Relaxed crystal structures

CsMn2Cl6 (P-1), relaxed in r2SCAN+rVV10:
{"group": "P-1", "cell": {"a": 8.422, "b": 9.272, "c": 12.22, "alpha": 89.41, "beta": 89.97, "gamma": 86.09}, "sites": [["Cs", "2i", 0.01, 0.2324, 0.62], ["Cs", "2i", 0.4888, 0.7613, 0.1239], ["Mn", "1a", 0, 0, 0], ["Mn", "1c", 0, 0.5, 0], ["Mn", "1f", 0.5, 0, 0.5], ["Mn", "1h", 0.5, 0.5, 0.5], ["Mn", "2i", 0.1876, 0.2786, 0.2822], ["Mn", "2i", 0.3152, 0.7354, 0.7813], ["Cl", "2i", 0.0805, 0.7698, 0.6702], ["Cl", "2i", 0.094, 0.2648, 0.9808], ["Cl", "2i", 0.1025, 0.505, 0.1767], ["Cl", "2i", 0.1262, 0.9742, 0.1626], ["Cl", "2i", 0.2239, 0.4357, 0.4338], ["Cl", "2i", 0.241, 0.9408, 0.9129], ["Cl", "2i", 0.2615, 0.0654, 0.4121], ["Cl", "2i", 0.2735, 0.5687, 0.9298], ["Cl", "2i", 0.371, 0.0108, 0.6631], ["Cl", "2i", 0.3998, 0.5098, 0.6761], ["Cl", "2i", 0.4117, 0.7368, 0.4671], ["Cl", "2i", 0.4132, 0.2311, 0.1665]]}

MnVTe2 (R-3m), relaxed in r2SCAN+rVV10:
{"group": "R-3m", "cell": {"a": 4.059, "c": 19.97}, "sites": [["Mn", "3a", 0, 0, 0], ["V", "3b", 0, 0, 0.5], ["Te", "6c", 0, 0, 0.2492]]}

Mn3Cr4As2Te6 (R-3m), relaxed in r2SCAN+rVV10:
{"group": "R-3m", "cell": {"a": 7.831, "c": 19.216}, "sites": [["Cr", "3a", 0, 0, 0], ["Cr", "9e", 0.5, 0, 0], ["Mn", "9d", 0.5, 0, 0.5], ["As", "6c", 0, 0, 0.2521], ["Te", "18h", 0.1658, 0.8342, 0.0807]]}

Mn3Cl8 (R-3m), relaxed in r2SCAN+rVV10:
{"group": "R-3m", "cell": {"a": 7.084, "c": 17.145}, "sites": [["Mn", "9e", 0.5, 0, 0], ["Cl", "6c", 0, 0, 0.2441], ["Cl", "18h", 0.1757, 0.8243, 0.0747]]}

Mn3Br8 (R-3m), relaxed in r2SCAN+rVV10:
{"group": "R-3m", "cell": {"a": 7.447, "c": 18.325}, "sites": [["Mn", "9e", 0.5, 0, 0], ["Br", "6c", 0, 0, 0.2437], ["Br", "18h", 0.173, 0.827, 0.0767]]}
